Relaxed surfaces of VSi2O6 (C2/c)

Miller indices refer to the conventional cell with roughly a = 9.6 Å, b = 8.8 Å, c = 5.4 Å, beta = 109.9°. A slab's termination, or an adsorbate's site, needn't be the most stable one. Unless it was free, the lattice is the bulk crystal's, which may come from another functional.

A (110) slab with OH added as an adsorbate (1 H, 25 O, 8 Si and 4 V atoms, net moment 1 μB), relaxed in r2SCAN with the first 27 atoms held:
38
Lattice="5.3006 0 0 1.5227 6.1349 0 0 0 26.5688" pbc="T T F"
O 3.203 4.854 5.958
O 2.719 2.019 6.167
V 2.429 0.268 6.617
Si 3.005 3.486 6.879
O 5.49 5.698 7.13
O 4.395 3.382 7.722
O 1.732 3.701 7.86
Si 5.606 4.395 8.13
O 1.518 0.31 8.153
Si 1.617 0.912 9.643
O 5.465 4.859 9.674
O 2.947 1.812 9.787
O 5.596 1.805 9.842
Si 4.253 1.869 10.718
O 3.21 5.918 10.847
V 4.814 4.989 11.371
O 4.244 3.303 11.487
O 4.241 0.584 11.741
O 1.258 4.473 12.328
O 1.256 1.754 12.582
V 0.686 0.068 12.698
O 3.813 5.273 13.222
Si 1.247 3.188 13.35
O 5.204 3.252 14.227
O 2.553 3.245 14.282
O 5.335 0.198 14.395
Si 3.883 4.145 14.426
Si 5.197 0.522 15.959
O 3.858 4.696 15.957
O 3.946 1.508 16.193
O 1.319 0.997 16.583
O 6.462 5.215 16.683
Si 2.725 1.451 17.264
V 2.661 4.571 17.319
O 2.353 2.947 17.736
O 3.368 0.707 18.525
O 2.988 5.236 18.724
H 2.808 0.135 19.066

A (110) slab with OH added as an adsorbate (1 H, 25 O, 8 Si and 4 V atoms, net moment 1 μB), relaxed in r2SCAN with the first 27 atoms held:
38
Lattice="5.3006 0 0 1.5227 6.1349 0 0 0 26.5688" pbc="T T F"
O 3.203 4.854 5.958
O 2.719 2.019 6.167
V 2.429 0.268 6.617
Si 3.005 3.486 6.879
O 5.49 5.698 7.13
O 4.395 3.382 7.722
O 1.732 3.701 7.86
Si 5.606 4.395 8.13
O 1.518 0.31 8.153
Si 1.617 0.912 9.643
O 5.465 4.859 9.674
O 2.947 1.812 9.787
O 5.596 1.805 9.842
Si 4.253 1.869 10.718
O 3.21 5.918 10.847
V 4.814 4.989 11.371
O 4.244 3.303 11.487
O 4.241 0.584 11.741
O 1.258 4.473 12.328
O 1.256 1.754 12.582
V 0.686 0.068 12.698
O 3.813 5.273 13.222
Si 1.247 3.188 13.35
O 5.204 3.252 14.227
O 2.553 3.245 14.282
O 5.335 0.198 14.395
Si 3.883 4.145 14.426
Si 5.188 0.72 15.897
O 3.925 4.793 15.925
O 3.774 1.445 16.04
O 1.081 1.759 16.182
Si 2.485 1.686 16.97
O 1.563 5.625 17.004
V 3.064 4.907 17.548
O 2.665 3.167 17.596
O 2.372 0.389 17.93
O 3.248 4.69 19.331
H 3.599 5.502 19.718

A (110) slab with OH added as an adsorbate (1 H, 25 O, 8 Si and 4 V atoms, net moment 1 μB), relaxed in r2SCAN with the first 27 atoms held:
38
Lattice="5.3006 0 0 1.5227 6.1349 0 0 0 26.5688" pbc="T T F"
O 3.203 4.854 5.958
O 2.719 2.019 6.167
V 2.429 0.268 6.617
Si 3.005 3.486 6.879
O 5.49 5.698 7.13
O 4.395 3.382 7.722
O 1.732 3.701 7.86
Si 5.606 4.395 8.13
O 1.518 0.31 8.153
Si 1.617 0.912 9.643
O 5.465 4.859 9.674
O 2.947 1.812 9.787
O 5.596 1.805 9.842
Si 4.253 1.869 10.718
O 3.21 5.918 10.847
V 4.814 4.989 11.371
O 4.244 3.303 11.487
O 4.241 0.584 11.741
O 1.258 4.473 12.328
O 1.256 1.754 12.582
V 0.686 0.068 12.698
O 3.813 5.273 13.222
Si 1.247 3.188 13.35
O 5.204 3.252 14.227
O 2.553 3.245 14.282
O 5.335 0.198 14.395
Si 3.883 4.145 14.426
O 4.036 4.883 15.815
Si 5.183 0.518 16.024
O 3.783 1.066 16.582
O 1.153 1.355 16.618
O 1.501 5.152 16.741
V 3.069 4.64 17.238
Si 2.489 1.35 17.621
O 3.008 3.038 17.608
O 3.913 5.723 18.199
O 2.162 1.698 19.215
H 1.942 0.929 19.743

A (110) slab (24 O, 8 Si and 4 V atoms), relaxed in r2SCAN with the first 27 atoms held:
36
Lattice="5.3006 0 0 1.5227 6.1349 0 0 0 26.5688" pbc="T T F"
O 3.203 4.854 5.958
O 2.719 2.019 6.167
V 2.429 0.268 6.617
Si 3.005 3.486 6.879
O 5.49 5.698 7.13
O 4.395 3.382 7.722
O 1.732 3.701 7.86
Si 5.606 4.395 8.13
O 1.518 0.31 8.153
Si 1.617 0.912 9.643
O 5.465 4.859 9.674
O 2.947 1.812 9.787
O 5.596 1.805 9.842
Si 4.253 1.869 10.718
O 3.21 5.918 10.847
V 4.814 4.989 11.371
O 4.244 3.303 11.487
O 4.241 0.584 11.741
O 1.258 4.473 12.328
O 1.256 1.754 12.582
V 0.686 0.068 12.698
O 3.813 5.273 13.222
Si 1.247 3.188 13.35
O 5.204 3.252 14.227
O 2.553 3.245 14.282
O 5.335 0.198 14.395
Si 3.883 4.145 14.426
Si 5.194 0.662 15.938
O 3.982 4.748 15.916
O 3.768 1.356 16.21
O 1.105 1.675 16.347
O 1.532 5.494 16.939
Si 2.495 1.571 17.19
V 3.071 4.789 17.451
O 2.78 3.038 17.902
O 2.296 0.203 18.111

A (110) slab (24 O, 8 Si and 4 V atoms), relaxed in HSE06+D4 with the first 27 atoms held:
36
Lattice="5.3006 0 0 1.5227 6.1349 0 0 0 26.5688" pbc="T T F"
O 3.203 4.854 5.958
O 2.719 2.019 6.167
V 2.429 0.268 6.617
Si 3.005 3.486 6.879
O 5.49 5.698 7.13
O 4.395 3.382 7.722
O 1.732 3.701 7.86
Si 5.606 4.395 8.13
O 1.518 0.31 8.153
Si 1.617 0.912 9.643
O 5.465 4.859 9.674
O 2.947 1.812 9.787
O 5.596 1.805 9.842
Si 4.253 1.869 10.718
O 3.21 5.918 10.847
V 4.814 4.989 11.371
O 4.244 3.303 11.487
O 4.241 0.584 11.741
O 1.258 4.473 12.328
O 1.256 1.754 12.582
V 0.686 0.068 12.698
O 3.813 5.273 13.222
Si 1.247 3.188 13.35
O 5.204 3.252 14.227
O 2.553 3.245 14.282
O 5.335 0.198 14.395
Si 3.883 4.145 14.426
Si 5.192 0.667 15.931
O 3.974 4.747 15.91
O 3.766 1.353 16.201
O 1.102 1.678 16.334
O 1.539 5.496 16.923
Si 2.491 1.573 17.174
V 3.065 4.794 17.43
O 2.779 3.047 17.873
O 2.289 0.199 18.086

A (110) slab with OH added as an adsorbate (1 H, 25 O, 8 Si and 4 V atoms, net moment 1 μB), relaxed in HSE06+D4 with the first 27 atoms held:
38
Lattice="5.3006 0 0 1.5227 6.1349 0 0 0 26.5688" pbc="T T F"
O 3.203 4.854 5.958
O 2.719 2.019 6.167
V 2.429 0.268 6.617
Si 3.005 3.486 6.879
O 5.49 5.698 7.13
O 4.395 3.382 7.722
O 1.732 3.701 7.86
Si 5.606 4.395 8.13
O 1.518 0.31 8.153
Si 1.617 0.912 9.643
O 5.465 4.859 9.674
O 2.947 1.812 9.787
O 5.596 1.805 9.842
Si 4.253 1.869 10.718
O 3.21 5.918 10.847
V 4.814 4.989 11.371
O 4.244 3.303 11.487
O 4.241 0.584 11.741
O 1.258 4.473 12.328
O 1.256 1.754 12.582
V 0.686 0.068 12.698
O 3.813 5.273 13.222
Si 1.247 3.188 13.35
O 5.204 3.252 14.227
O 2.553 3.245 14.282
O 5.335 0.198 14.395
Si 3.883 4.145 14.426
Si 5.203 0.547 15.947
O 3.857 4.708 15.945
O 3.953 1.533 16.172
O 1.33 1.026 16.544
O 6.475 5.261 16.704
Si 2.725 1.485 17.232
V 2.666 4.59 17.295
O 2.334 2.979 17.683
O 3.357 0.765 18.511
O 3.041 5.223 18.682
H 2.812 0.162 19.028
